Relaxed surfaces of MgNb35N18 (Cm)

Miller indices refer to the conventional cell with roughly a = 15.9 Å, b = 9.2 Å, c = 10.0 Å, beta = 90.0°. A slab's termination, or an adsorbate's site, needn't be the most stable one. Unless it was free, the lattice is the bulk crystal's, which may come from another functional.

A (111) slab (2 Mg, 36 N and 70 Nb atoms), relaxed in r2SCAN with the first 40 atoms held:
108
Lattice="9.1846 0 0 4.5843 12.7379 0 0 0 26.7992" pbc="T T F"
Nb 3.072 2.392 11.13
Nb 6.157 2.374 11.092
Nb 9.208 2.379 11.113
N 4.604 9.98 11.529
Nb 4.602 4.843 11.947
Nb 7.654 4.847 11.964
Nb 10.718 4.88 11.966
N 3.084 6.385 12.052
N 6.126 6.379 12.063
Nb 4.6 7.909 12.15
Nb 10.736 7.915 12.138
Nb 7.652 7.913 12.159
N 4.647 2.777 12.534
Nb 6.145 10.381 12.987
Nb 9.2 10.397 12.995
Nb 12.264 10.403 12.997
N 7.669 11.92 13.088
N 10.719 11.938 13.082
Nb 1.524 0.675 13.164
Nb 4.603 0.737 13.196
Nb 7.668 0.721 13.175
N 9.202 8.327 13.604
Mg 3.072 3.185 14.027
Nb 6.141 3.179 14.024
Nb 9.218 3.209 14.019
N 7.654 4.726 14.127
N 10.709 4.746 14.116
Nb 6.126 6.249 14.219
Nb 3.043 6.255 14.229
Nb 9.182 6.259 14.224
N 9.203 1.128 14.643
Nb 4.608 8.738 15.06
Nb 7.672 8.74 15.068
Nb 10.735 8.738 15.066
N 6.142 10.268 15.147
N 12.268 10.264 15.173
Nb 7.671 11.806 15.248
Nb 10.735 11.799 15.249
Nb 4.61 11.792 15.256
N 4.601 6.667 15.683
N 9.187 0.524 7.623
Mg 7.743 8.278 7.732
N 12.225 9.71 7.795
N 6.077 9.765 7.782
Nb 4.618 8.244 8.017
Nb 10.797 8.249 8.018
Nb 4.494 11.286 8.052
Nb 10.73 11.196 8.216
Nb 7.458 11.234 8.292
N 4.64 6.228 8.516
Nb 1.53 1.026 8.822
Nb 7.657 1.016 8.812
N 3.087 2.572 8.824
N 6.112 2.573 8.794
Nb 4.6 1.095 8.967
Nb 4.604 4.139 9.081
Nb 1.659 4.044 9.229
Nb 7.556 4.032 9.243
N 9.171 11.714 9.486
Nb 3.044 6.492 9.857
Nb 6.167 6.504 9.907
Nb 9.143 6.545 9.884
N 7.651 8.06 10.02
N 10.691 8.067 10.046
Nb 6.073 9.486 10.057
Nb 9.136 9.589 10.086
Nb 12.247 9.556 10.093
N 9.199 4.475 10.493
Nb 4.603 12.042 10.873
Nb 7.671 12.11 10.941
Nb 10.716 12.084 10.934
N 7.695 0.836 10.974
N 1.525 0.854 10.985
Nb 1.551 1.569 16.114
Nb 7.72 1.566 16.122
Nb 4.621 1.537 16.162
N 6.133 3.084 16.21
N 3.11 3.068 16.272
Nb 10.711 4.538 16.26
Nb 4.579 4.607 16.296
Nb 7.673 4.581 16.277
N 9.207 12.192 16.73
Nb 9.214 7.03 17.124
Nb 3.103 7.12 17.13
Nb 6.128 7.108 17.125
N 7.697 8.59 17.185
N 10.717 8.592 17.184
Nb 9.209 10.126 17.303
Nb 6.172 10.164 17.333
Nb 12.234 10.162 17.343
N 9.217 4.939 17.767
Nb 7.571 12.645 18.004
Nb 10.842 12.657 18.004
Nb 4.619 12.521 18.158
Nb 9.218 2.832 18.282
Nb 6.189 2.934 18.316
Nb 3.054 2.904 18.361
N 1.539 1.343 18.468
N 7.697 1.355 18.45
N 4.611 10.449 18.696
Nb 4.648 5.417 19.011
Nb 7.598 5.422 19.03
Nb 10.879 5.392 19
Nb 10.699 8.32 19.223
Nb 4.611 8.421 19.204
Nb 7.699 8.359 19.224
N 3.102 6.903 19.437
N 6.161 6.929 19.437

A (111) slab (2 Mg, 36 N and 70 Nb atoms), relaxed in r2SCAN with the first 40 atoms held:
108
Lattice="9.1846 0 0 4.5843 12.7379 0 0 0 26.7919" pbc="T T F"
N 4.6 2.218 11.114
Nb 9.183 9.819 11.532
Nb 12.235 9.823 11.548
Nb 6.114 9.856 11.55
N 7.664 11.361 11.637
N 10.706 11.355 11.648
Nb 4.597 0.148 11.735
Nb 1.548 0.154 11.722
Nb 7.648 0.151 11.744
N 9.228 7.754 12.119
Nb 3.076 2.641 12.582
Nb 6.142 2.62 12.572
Nb 9.197 2.635 12.579
N 1.531 4.176 12.667
N 7.666 4.158 12.672
Nb 6.105 5.651 12.749
Nb 3.064 5.698 12.76
Nb 9.184 5.713 12.78
N 9.199 0.565 13.188
Nb 4.615 8.185 13.604
Mg 7.653 8.161 13.612
Nb 10.721 8.156 13.609
N 6.105 9.723 13.701
N 12.235 9.703 13.712
Nb 4.578 11.235 13.809
Nb 7.624 11.231 13.813
Nb 10.707 11.226 13.804
N 4.599 6.104 14.228
Nb 4.605 0.976 14.645
Nb 1.547 0.977 14.651
Nb 7.669 0.978 14.653
N 6.139 2.507 14.732
N 3.08 2.502 14.758
Nb 1.547 4.038 14.834
Nb 4.606 4.031 14.841
Nb 7.667 4.044 14.833
N 9.181 11.643 15.268
Nb 3.076 6.511 15.682
Nb 6.156 6.519 15.684
Nb 9.199 6.522 15.713
Mg 7.735 0.527 7.318
N 3.059 1.993 7.385
N 6.089 2.033 7.373
Nb 1.62 0.547 7.593
Nb 4.619 0.497 7.593
Nb 1.546 3.465 7.749
Nb 4.509 3.493 7.783
Nb 7.478 3.508 7.807
N 9.219 11.219 8.099
N 10.697 7.556 8.339
N 7.671 7.552 8.371
Nb 3.021 5.971 8.472
Nb 6.148 5.986 8.478
Nb 9.188 6.071 8.52
Nb 9.186 9.124 8.651
Nb 6.228 8.996 8.788
Nb 12.155 8.979 8.798
N 9.176 3.955 9.043
Nb 7.621 11.479 9.438
Nb 4.538 11.52 9.482
Nb 10.749 11.49 9.488
N 1.493 0.305 9.626
N 7.652 0.307 9.605
Nb 6.075 1.736 9.648
Nb 3.042 1.805 9.685
Nb 9.13 1.832 9.663
N 4.597 9.453 10.068
Nb 4.606 4.27 10.509
Nb 7.676 4.333 10.521
Nb 10.72 4.305 10.514
N 3.1 5.806 10.57
N 6.109 5.823 10.569
Nb 7.688 7.347 10.697
Nb 10.707 7.316 10.652
Nb 4.61 7.368 10.675
N 10.712 8.054 15.798
Nb 6.106 9.498 15.842
N 7.684 8.031 15.851
Nb 12.249 9.54 15.857
Nb 9.152 9.569 15.931
N 9.2 4.435 16.306
Nb 4.608 12.006 16.701
Nb 7.695 12.112 16.724
Nb 10.696 12.097 16.72
N 1.531 0.835 16.765
N 7.685 0.83 16.763
Nb 3.047 2.408 16.925
Nb 6.162 2.41 16.917
Nb 9.203 2.368 16.882
N 4.608 9.917 17.323
Nb 7.549 4.859 17.564
Nb 10.845 4.867 17.561
Nb 4.609 4.766 17.726
Nb 4.605 7.807 17.832
N 3.093 6.328 17.994
N 6.103 6.317 18.017
Nb 7.655 7.855 18.008
Nb 10.732 7.876 17.965
N 4.606 2.689 18.284
Nb 6.283 10.398 18.526
Nb 12.159 10.425 18.555
Nb 1.487 0.588 18.8
Nb 7.708 0.633 18.798
Nb 4.601 0.668 18.788
Nb 9.219 10.349 18.75
N 7.676 11.907 19.038
N 10.742 11.934 19.031
N 9.212 8.385 19.168

A (110) slab (2 Mg, 36 N and 70 Nb atoms), relaxed in r2SCAN with the first 48 atoms held:
108
Lattice="9.1846 0 0 0.0035 9.9423 0 0 0 29.8281" pbc="T T F"
Nb 4.598 1.215 11.817
Nb 7.65 1.229 11.827
Nb 1.53 1.256 11.808
Nb 1.547 6.206 11.817
Nb 4.605 6.202 11.813
Nb 7.669 6.208 11.817
Nb 3.04 3.744 12.715
Nb 6.122 3.734 12.711
Nb 9.178 3.744 12.709
Nb 0.023 8.714 12.705
Nb 3.072 8.734 12.71
Nb 6.157 8.696 12.692
N 1.521 2.496 13.57
N 7.651 2.487 13.591
N 4.597 4.974 13.593
N 1.545 7.452 13.582
N 7.68 7.451 13.589
N 4.647 9.912 13.565
Nb 0.03 1.235 14.455
Mg 3.069 1.221 14.477
Nb 6.137 1.215 14.477
Nb 0.02 6.188 14.462
Nb 3.076 6.209 14.473
Nb 6.145 6.202 14.475
Nb 1.537 3.701 15.363
Nb 4.582 3.743 15.381
Nb 7.661 3.735 15.356
Nb 1.524 8.665 15.371
Nb 4.603 8.733 15.357
Nb 7.668 8.708 15.351
N 0.015 0 16.243
N 6.144 2.484 16.233
N 0.019 4.963 16.241
N 3.085 7.451 16.245
N 6.135 7.462 16.229
N 3.082 2.496 16.271
Nb 1.572 1.234 17.121
Nb 7.677 1.227 17.123
Nb 4.614 1.255 17.141
Nb 1.561 6.188 17.128
Nb 4.616 6.205 17.124
Nb 7.68 6.211 17.122
Nb 0.016 3.734 18.019
Nb 3.067 3.743 18.024
Nb 6.152 3.732 18.006
Nb 0.025 8.707 18.017
Nb 3.086 8.713 18.002
Nb 6.15 8.708 18.008
Nb 6.107 3.736 7.64
Nb 9.169 3.775 7.64
Nb 0.024 8.749 7.641
Nb 3.088 8.72 7.638
Nb 6.142 8.721 7.643
Nb 3.054 3.765 7.653
N 1.524 2.478 8.224
N 7.653 2.475 8.236
N 7.678 7.444 8.227
N 1.55 7.45 8.232
N 4.607 0.087 8.251
N 4.6 5.06 8.256
Nb 0.004 1.258 9.092
Nb 3.05 1.267 9.108
Nb 6.146 1.264 9.129
Nb 0.024 6.226 9.084
Nb 3.068 6.247 9.127
Nb 6.159 6.231 9.111
Nb 4.592 3.715 10.06
Nb 1.537 3.751 10.089
Nb 7.656 3.759 10.085
Nb 1.549 8.734 10.083
Nb 4.613 8.687 10.056
Nb 7.677 8.723 10.081
N 0.008 0.044 10.933
N 3.078 2.466 10.939
N 6.126 2.47 10.946
N 0.012 5.012 10.932
N 6.141 7.432 10.932
N 3.082 7.452 10.958
N 1.544 2.49 18.881
N 7.68 2.506 18.903
N 4.628 4.929 18.903
N 1.568 7.478 18.884
N 7.698 7.468 18.893
N 4.634 9.9 18.898
Nb 3.096 1.218 19.742
Nb 3.126 6.22 19.741
Nb 6.179 6.174 19.743
Nb 0.017 1.229 19.761
Nb 6.157 1.224 19.755
Nb 0.057 6.208 19.765
Nb 1.49 3.634 20.722
Nb 7.624 3.716 20.727
Nb 1.639 8.63 20.729
Nb 7.711 8.709 20.656
Nb 4.528 3.761 20.777
Nb 4.696 8.738 20.774
N 6.123 2.486 21.541
N 0.053 9.876 21.522
N 3.068 2.459 21.62
N 0.038 4.882 21.576
N 6.238 7.478 21.553
N 3.195 7.497 21.664
Nb 1.535 1.18 22.138
Nb 1.723 6.096 22.126
Nb 4.679 1.254 22.194
Nb 4.733 6.208 22.203
Nb 7.809 6.25 22.186
Mg 7.686 1.203 22.479

A (100) slab (2 Mg, 36 N and 70 Nb atoms), relaxed in r2SCAN with the first 48 atoms held:
108
Lattice="9.1961 0 0 0 9.9423 0 0 0 29.838" pbc="T T F"
Nb 1.538 3.734 11.82
Nb 4.598 3.732 11.827
Nb 7.658 3.734 11.82
Nb 1.54 8.707 11.812
Nb 4.598 8.695 11.789
Nb 7.656 8.707 11.812
Nb 0 1.226 12.69
Nb 3.061 1.214 12.698
Nb 6.135 1.214 12.698
Nb 0 6.21 12.688
Nb 3.06 6.2 12.691
Nb 6.136 6.2 12.691
N 4.598 9.911 13.533
N 1.538 2.483 13.571
N 7.658 2.483 13.571
N 4.598 4.973 13.589
N 1.547 7.461 13.579
N 7.649 7.461 13.579
Nb 0 3.731 14.452
Nb 3.058 3.742 14.497
Nb 6.138 3.742 14.497
Nb 0 8.707 14.456
Nb 3.069 8.731 14.469
Nb 6.127 8.731 14.469
Nb 1.517 1.253 15.35
Nb 7.679 1.253 15.35
Nb 1.533 6.203 15.341
Nb 4.598 6.207 15.347
Nb 7.663 6.203 15.341
Mg 4.598 1.219 15.353
N 3.038 2.493 16.24
N 6.158 2.493 16.24
N 0 4.967 16.224
N 3.06 7.449 16.226
N 6.136 7.449 16.226
N 0 9.937 16.227
Nb 1.528 3.741 17.131
Nb 4.598 3.698 17.124
Nb 7.668 3.741 17.131
Nb 1.538 8.71 17.105
Nb 4.598 8.662 17.141
Nb 7.658 8.71 17.105
Nb 0 1.225 18.012
Nb 3.058 1.232 17.973
Nb 6.138 1.232 17.973
Nb 0 6.205 17.992
Nb 3.059 6.185 17.987
Nb 6.138 6.185 17.987
Mg 0 1.236 7.385
Nb 0 6.164 7.621
Nb 3.017 1.196 7.692
Nb 6.179 1.196 7.692
Nb 3.044 6.169 7.653
Nb 6.152 6.169 7.653
N 1.53 2.47 8.233
N 7.666 2.47 8.233
N 1.526 7.469 8.219
N 7.67 7.469 8.219
N 4.598 4.89 8.256
N 4.598 9.887 8.255
Nb 0 3.718 9.081
Nb 3.073 3.685 9.124
Nb 6.123 3.685 9.124
Nb 0 8.609 9.133
Nb 3.059 8.671 9.102
Nb 6.137 8.671 9.102
Nb 1.527 1.205 10.062
Nb 4.598 1.249 10.068
Nb 7.669 1.205 10.062
Nb 1.528 6.193 10.082
Nb 4.598 6.213 10.054
Nb 7.668 6.193 10.082
N 3.06 2.507 10.947
N 6.136 2.507 10.947
N 0 4.92 10.915
N 3.063 7.461 10.932
N 6.133 7.461 10.932
N 0 9.895 10.917
N 4.598 0.039 18.876
N 1.531 2.455 18.886
N 7.665 2.455 18.886
N 4.598 5 18.874
N 1.536 7.431 18.867
N 7.66 7.431 18.867
Nb 3.065 3.746 19.73
Nb 6.131 3.746 19.73
Nb 3.062 8.722 19.729
Nb 6.134 8.722 19.729
Nb 0 3.702 19.766
Nb 0 8.679 19.754
Nb 1.555 1.249 20.703
Nb 7.641 1.249 20.703
Nb 4.598 1.256 20.686
Nb 1.549 6.226 20.689
Nb 4.598 6.215 20.721
Nb 7.647 6.226 20.689
N 0 0.07 21.563
N 3.068 2.467 21.581
N 6.128 2.467 21.581
N 0 5.053 21.562
N 3.069 7.436 21.575
N 6.127 7.436 21.575
Nb 1.526 3.742 22.172
Nb 7.67 3.742 22.172
Nb 4.598 3.762 22.169
Nb 1.528 8.702 22.167
Nb 4.598 8.736 22.163
Nb 7.668 8.702 22.167

A (20-1) slab (2 Mg, 36 N and 70 Nb atoms), relaxed in r2SCAN with the first 40 atoms held:
108
Lattice="9.1961 0 0 4.598 12.728 0 0 0 26.7485" pbc="T T F"
N 4.598 8.276 11.095
Nb 3.058 0.698 11.543
Nb 6.138 0.698 11.543
Nb 9.196 0.661 11.515
N 6.136 11.864 11.606
N 12.256 11.864 11.606
Nb 4.598 10.332 11.703
Nb 7.659 10.328 11.717
Nb 10.733 10.328 11.717
N 9.196 2.734 12.126
Nb 9.196 7.838 12.545
N 7.657 6.322 12.643
N 10.735 6.322 12.643
Nb 3.058 7.862 12.555
Nb 6.138 7.862 12.555
Nb 3.059 4.786 12.742
Nb 6.138 4.786 12.742
Nb 9.196 4.804 12.734
N 9.196 9.877 13.148
Nb 1.528 2.343 13.601
Nb 4.598 2.305 13.622
Nb 7.668 2.343 13.601
N 3.038 0.812 13.684
N 6.158 0.812 13.684
Nb 6.115 12.015 13.763
Mg 9.196 11.991 13.788
Nb 12.277 12.015 13.763
N 4.598 4.385 14.203
Nb 4.598 9.514 14.62
Nb 7.667 9.54 14.615
Nb 10.725 9.54 14.615
N 3.051 7.993 14.713
N 6.145 7.993 14.713
Nb 4.598 6.459 14.799
Nb 7.658 6.454 14.808
Nb 10.734 6.454 14.808
N 4.598 11.58 15.234
Nb 3.06 3.984 15.668
Nb 6.136 3.984 15.668
Nb 9.196 3.987 15.674
N 6.2 8.577 7.348
N 12.193 8.577 7.348
Mg 4.598 7.009 7.437
Nb 7.694 10.01 7.569
Nb 10.699 10.01 7.569
Nb 4.598 10.064 7.622
Nb 7.498 7.003 7.805
Nb 10.894 7.003 7.805
N 4.598 12.053 8.088
N 1.526 2.97 8.337
N 7.67 2.97 8.337
Nb 2.998 4.545 8.44
Nb 6.198 4.545 8.44
Nb 9.196 4.451 8.509
Nb 9.196 1.402 8.625
Nb 2.97 1.535 8.766
Nb 6.226 1.535 8.766
N 9.196 6.564 8.983
Nb 6.171 11.792 9.443
Nb 12.222 11.792 9.443
Nb 9.196 11.756 9.5
Nb 6.107 8.727 9.627
Nb 9.196 8.654 9.628
Nb 12.285 8.727 9.627
N 7.667 10.205 9.605
N 10.726 10.205 9.605
N 4.598 1.084 10.051
N 3.076 4.679 10.549
N 6.12 4.679 10.549
Nb 4.598 6.209 10.498
Nb 7.668 6.186 10.503
Nb 10.724 6.186 10.503
Nb 4.598 3.147 10.636
Nb 1.504 3.174 10.654
Nb 7.692 3.174 10.654
Nb 3.069 0.952 15.806
Nb 6.127 0.952 15.806
N 1.51 2.455 15.794
N 7.686 2.455 15.794
Nb 9.196 0.916 15.893
N 9.196 6.061 16.285
N 7.667 9.65 16.736
N 10.725 9.65 16.736
Nb 6.099 11.126 16.689
Nb 12.293 11.126 16.689
Nb 9.196 11.195 16.755
Nb 3.041 8.085 16.889
Nb 6.155 8.085 16.889
Nb 9.196 8.125 16.86
N 4.598 0.583 17.293
Nb 7.55 5.632 17.546
Nb 10.843 5.632 17.546
Nb 4.598 5.726 17.692
Nb 4.598 2.673 17.798
Nb 1.535 2.617 17.957
Nb 7.661 2.617 17.957
N 3.083 4.164 17.97
N 6.114 4.164 17.97
N 4.598 7.791 18.254
Nb 2.939 0.082 18.515
Nb 6.258 0.082 18.515
Nb 9.196 0.141 18.725
Nb 4.598 9.812 18.762
Nb 7.695 9.87 18.779
Nb 10.697 9.87 18.779
N 6.129 11.3 19.006
N 12.263 11.3 19.006
N 9.196 2.118 19.145

A (11-1) slab (2 Mg, 36 N and 70 Nb atoms), relaxed in r2SCAN with the first 38 atoms held:
108
Lattice="9.1846 0 0 4.6073 12.7354 0 0 0 27.1878" pbc="T T F"
N 6.124 11.888 11.497
N 12.255 11.894 11.518
Nb 7.677 4.272 11.947
N 9.2 2.747 12.039
Nb 1.558 4.258 11.966
Nb 4.612 4.268 11.952
Nb 1.533 1.214 12.143
Nb 7.657 1.236 12.116
Nb 4.578 1.258 12.13
N 10.739 6.341 12.548
N 7.68 6.365 12.559
Nb 4.634 11.456 12.976
Mg 7.672 11.459 13.001
Nb 10.741 11.455 13.006
Nb 4.623 8.44 13.149
Nb 7.672 8.458 13.141
N 9.248 9.913 13.072
Nb 10.757 8.418 13.15
N 3.079 0.84 13.605
N 6.141 0.808 13.583
Nb 3.084 5.929 14.023
Nb 6.147 5.927 14.024
Nb 9.205 5.921 14.023
N 4.615 4.41 14.105
Nb 3.064 2.91 14.193
Nb 6.148 2.889 14.186
Nb 9.197 2.9 14.195
N 3.096 8.006 14.629
N 6.146 8.003 14.623
Nb 1.569 0.387 15.057
Nb 4.611 0.416 15.06
Nb 7.673 0.383 15.063
N 4.618 11.61 15.142
Nb 9.203 10.113 15.207
Nb 12.268 10.089 15.218
Nb 6.124 10.068 15.261
N 1.538 2.481 15.669
N 7.68 2.471 15.661
N 12.253 8.623 7.578
N 4.573 12.148 7.758
Nb 4.569 0.599 7.95
Nb 1.542 0.995 7.993
Nb 7.679 0.992 8.019
Nb 12.246 10.574 8.003
Nb 9.184 10.706 8.079
Nb 6.068 10.68 8.177
N 1.584 2.955 8.449
N 7.622 2.96 8.459
N 9.195 6.507 8.795
Nb 10.754 8.086 8.812
Nb 4.59 8.171 8.8
Nb 7.709 8.095 8.974
Nb 7.692 4.945 9.064
Nb 10.702 4.948 9.088
Nb 4.632 5.3 9.125
N 10.725 10.174 9.434
N 7.694 10.174 9.451
Nb 3.117 2.614 9.864
Nb 6.089 2.603 9.859
Nb 9.205 2.659 9.896
N 4.591 1.057 9.996
Nb 4.582 12.291 10.04
Nb 7.639 12.294 10.092
Nb 10.728 12.297 10.078
N 3.079 4.683 10.472
N 6.149 4.675 10.477
Nb 6.142 9.809 10.915
Nb 9.213 9.79 10.933
Nb 12.266 9.803 10.906
Nb 3.078 6.797 11.043
N 4.625 8.298 10.971
Nb 9.201 6.732 11.058
Nb 6.157 6.787 11.07
Nb 4.622 7.596 16.131
Nb 7.663 7.575 16.098
Nb 10.757 7.566 16.122
Nb 4.57 4.586 16.247
N 9.191 6.067 16.195
Nb 7.642 4.571 16.275
Nb 10.708 4.555 16.275
N 7.693 9.67 16.707
N 10.744 9.675 16.689
Nb 3.068 2.06 17.094
Nb 6.162 2.083 17.132
Nb 9.195 2.055 17.148
N 4.626 0.573 17.183
Nb 4.644 11.703 17.289
Nb 7.74 11.745 17.293
Nb 10.712 11.745 17.318
N 3.06 4.196 17.724
N 6.113 4.183 17.712
Nb 9.225 9.089 18.069
Nb 6.16 9.376 18.127
Nb 12.328 9.41 18.078
Nb 6.103 6.212 18.273
Nb 9.222 6.332 18.346
Nb 3.042 6.275 18.382
N 4.629 7.82 18.393
N 6.221 11.359 18.718
N 12.255 11.417 18.706
Nb 7.771 0.648 19.149
Nb 1.567 3.739 19.141
Nb 4.609 3.68 19.071
Nb 1.616 0.586 19.177
Nb 4.597 1.054 19.213
Mg 7.67 3.691 19.305
N 9.335 2.149 19.409
N 10.65 5.659 19.58

A (201) slab (2 Mg, 36 N and 70 Nb atoms), relaxed in r2SCAN with the first 41 atoms held:
108
Lattice="9.1961 0 0 -4.598 12.733 0 0 0 26.7565" pbc="T T F"
Nb 0 0.991 11.106
Nb 3.058 1.02 11.08
Nb 6.138 1.02 11.08
N -1.547 8.63 11.538
N 1.547 8.63 11.538
Nb 1.528 3.505 11.99
Nb 4.598 3.477 11.958
Nb 7.668 3.505 11.99
N 0 5.03 12.047
Nb -1.533 6.546 12.128
Nb 1.533 6.546 12.128
Nb 4.598 6.546 12.135
N 1.527 1.422 12.581
N 7.669 1.422 12.581
Nb -3.069 9.066 13.026
Nb 0 9.055 13.001
Nb 3.069 9.066 13.026
N 4.598 10.571 13.032
Nb -3.061 12.066 13.157
Nb 0 12.081 13.158
Nb 3.061 12.066 13.157
N 3.06 6.967 13.598
N 6.136 6.967 13.598
Nb 0 1.844 14.049
Nb 3.06 1.85 14.045
Nb 6.136 1.85 14.045
N 4.598 3.367 14.115
Nb 0 4.892 14.2
Nb 3.059 4.88 14.185
Nb 6.138 4.88 14.185
N -1.538 12.512 14.631
N 1.538 12.512 14.631
Nb 4.598 7.343 15.07
Nb -1.538 7.403 15.073
Nb 1.538 7.403 15.073
N 0 8.91 15.152
Mg 4.598 10.412 15.235
Nb -1.517 10.441 15.253
Nb 1.517 10.441 15.253
N -1.539 5.315 15.662
N 1.539 5.315 15.662
N -1.595 11.873 7.603
N 1.595 11.873 7.603
N 0 8.372 7.812
Nb 4.598 7.101 7.982
Nb -1.52 6.769 8.077
Nb 1.52 6.769 8.077
Nb 4.598 9.694 8.073
Nb -1.533 9.938 8.075
Nb 1.533 9.938 8.075
N -1.606 4.788 8.488
N 1.606 4.788 8.488
N 0 1.227 8.816
Nb 0 12.331 8.778
Nb -3.06 12.415 8.846
Nb 3.06 12.415 8.846
Mg 4.598 2.612 8.966
Nb 1.461 2.804 9.143
Nb 7.735 2.804 9.143
N -3.078 10.324 9.445
N 3.078 10.324 9.445
Nb 0 5.082 9.907
Nb 3.103 5.162 9.938
Nb 6.093 5.162 9.938
N 4.598 6.721 10.02
Nb 0 8.246 10.066
Nb 3.053 8.213 10.105
Nb 6.143 8.213 10.105
N 3.052 3.093 10.476
N 6.144 3.093 10.476
Nb -1.531 10.718 10.933
Nb 1.531 10.718 10.933
Nb 4.598 10.701 10.905
N 0 12.244 10.983
Nb 4.598 0.153 16.121
Nb 1.548 0.205 16.155
Nb 7.648 0.205 16.155
N 0 1.728 16.239
Nb 1.539 3.228 16.253
Nb 4.598 3.23 16.272
Nb 7.657 3.228 16.253
N -3.029 10.861 16.742
N 3.029 10.861 16.742
Nb 0 5.701 17.134
Nb 3.064 5.714 17.108
Nb 6.132 5.714 17.108
N 4.598 7.211 17.207
Nb -3.116 8.798 17.299
Nb 0 8.821 17.305
Nb 3.116 8.798 17.299
N 3.072 3.595 17.755
N 6.124 3.595 17.755
Nb 4.598 11.509 18.035
Nb -1.474 11.101 18.147
Nb 1.474 11.101 18.147
Nb 3.081 1.507 18.243
Nb 6.115 1.507 18.243
Nb 0 1.656 18.361
N 0 12.68 18.399
N -1.594 9.092 18.736
N 1.594 9.092 18.736
Nb 1.495 4.072 19.061
Nb 4.598 4.1 19.133
Nb 7.701 4.072 19.061
Nb 4.598 6.759 19.242
Nb -1.535 7.132 19.172
Nb 1.535 7.132 19.172
N 0 5.577 19.413

A (310) slab (3 Mg, 54 N and 105 Nb atoms), relaxed in r2SCAN with the first 54 atoms held:
162
Lattice="9.9423 0 0 -0.0032 15.9214 0 0 0 27.0646" pbc="T T F"
Nb 3.734 1.759 12.003
Nb 8.707 1.753 11.998
Nb 1.226 3.526 11.989
Nb 6.21 3.525 11.987
N 2.483 5.298 11.985
N 7.461 5.31 11.987
Nb 3.742 7.078 12.028
Nb 8.731 7.073 11.998
Mg 1.219 8.84 12.001
Nb 6.207 8.837 11.995
N 2.493 10.634 11.99
N 7.449 10.608 11.989
Nb 3.741 12.387 12.008
Nb 8.71 12.366 11.991
Nb 6.205 14.141 11.991
Nb 1.225 14.151 12.008
N 2.483 15.915 12.01
N 7.447 15.913 11.982
Nb 1.214 0.878 13.525
Nb 6.2 0.876 13.519
N 2.483 2.634 13.52
N 7.461 2.63 13.532
Nb 3.731 4.406 13.516
Nb 8.707 4.408 13.519
Nb 1.253 6.169 13.536
Nb 6.203 6.178 13.521
N 2.493 7.931 13.548
N 7.449 7.943 13.525
Nb 3.698 9.724 13.535
Nb 8.662 9.732 13.549
Nb 1.232 11.482 13.501
Nb 6.185 11.489 13.514
N 7.447 13.246 13.52
N 2.483 13.269 13.535
Nb 3.729 15.033 13.538
Nb 8.692 15.014 13.505
Nb 8.71 7.064 15.046
Nb 1.232 8.814 15.039
N 9.907 15.885 15.016
Nb 3.742 1.779 15.082
Nb 8.731 1.755 15.063
Nb 1.253 3.54 15.051
Nb 6.203 3.522 15.051
N 4.967 5.291 15.051
N 9.937 5.292 15.053
Nb 3.741 7.068 15.074
Nb 6.185 8.821 15.052
N -0.003 10.601 15.057
N 4.96 10.6 15.054
Nb 3.731 12.378 15.06
Nb 8.704 12.376 15.052
Nb 1.211 14.136 15.06
Nb 6.197 14.132 15.055
N 4.969 15.913 15.065
Mg 1.211 1.041 7.3
N 7.456 2.646 7.412
N 2.48 7.976 7.421
N 7.436 7.951 7.401
N 2.477 13.287 7.419
N 7.443 13.255 7.412
N 2.562 2.687 7.458
Nb 6.195 1.052 7.579
Nb 8.725 4.218 7.577
Nb 3.709 4.286 7.554
Nb 1.258 6.378 7.574
Nb 6.162 6.374 7.579
Nb 8.706 9.534 7.564
Nb 3.725 9.57 7.6
Nb 1.212 11.69 7.594
Nb 6.209 11.652 7.581
Nb 8.678 14.831 7.575
Nb 3.735 14.867 7.596
N 7.443 5.288 8.845
N 2.518 0.001 8.882
Nb 8.689 1.744 8.937
Nb 3.76 1.758 8.896
Nb 1.198 3.525 8.874
Nb 6.148 3.563 8.883
N 2.479 5.307 8.889
Nb 8.735 7.024 8.864
Nb 3.774 7.073 8.92
Nb 1.159 8.865 8.911
Nb 6.159 8.864 8.899
N 2.473 10.609 8.885
N 7.467 10.595 8.882
Nb 8.757 12.34 8.889
Nb 3.764 12.371 8.893
Nb 1.166 14.24 8.867
Nb 6.157 14.168 8.897
N 7.431 15.907 8.868
Nb 1.274 0.864 10.436
Nb 8.692 4.403 10.448
N 9.898 7.921 10.424
Nb 6.197 0.871 10.458
N 0.016 2.622 10.457
N 4.967 2.65 10.457
Nb 3.727 4.443 10.46
Nb 1.215 6.174 10.461
Nb 6.216 6.182 10.454
N 4.975 7.961 10.475
Nb 8.71 9.713 10.464
Nb 3.735 9.754 10.492
Nb 1.255 11.51 10.459
Nb 6.211 11.484 10.455
N 0.003 13.276 10.453
N 4.969 13.256 10.464
Nb 3.732 15.03 10.487
Nb 8.686 15.022 10.452
Mg 1.234 0.876 16.56
Nb 6.231 0.884 16.58
N 7.449 2.643 16.558
N 2.493 2.669 16.561
Nb 3.721 4.415 16.592
Nb 8.686 4.394 16.578
Nb 1.244 6.188 16.592
Nb 6.223 6.184 16.578
N 2.477 7.947 16.58
N 7.45 7.947 16.559
Nb 3.715 9.703 16.586
Nb 8.688 9.702 16.584
Nb 1.258 11.479 16.564
Nb 6.222 11.493 16.574
N 2.491 13.258 16.562
N 7.458 13.262 16.554
Nb 3.742 15.014 16.636
Nb 8.712 15.022 16.575
Nb 3.665 1.713 18.139
Nb 8.675 1.73 18.145
Nb 1.254 3.53 18.117
Nb 6.199 3.547 18.138
Nb 3.709 7.029 18.147
Nb 8.686 7.031 18.136
Nb 1.238 8.863 18.141
Nb 6.209 8.855 18.133
Nb 3.727 12.329 18.137
Nb 8.697 12.333 18.131
Nb 1.26 14.171 18.113
Nb 6.236 14.152 18.143
N 2.469 5.292 18.189
N 7.45 5.289 18.158
N 2.486 10.595 18.176
N 7.453 10.594 18.163
N 7.466 15.901 18.161
N 2.479 15.869 18.261
Nb 6.012 0.907 19.451
Nb 1.031 0.961 19.477
Nb 3.884 4.319 19.483
Nb 8.848 4.332 19.479
Nb 6.026 6.23 19.473
Nb 1.051 6.252 19.486
Nb 3.904 9.638 19.492
Nb 8.863 9.649 19.487
Nb 6.045 11.525 19.474
Nb 1.063 11.561 19.469
Nb 8.884 14.955 19.475
N 4.946 2.609 19.567
N 9.923 2.671 19.619
N 4.97 7.937 19.599
N 9.925 7.948 19.599
N 4.986 13.23 19.592
N 0.003 13.259 19.586
Nb 3.922 14.91 19.555
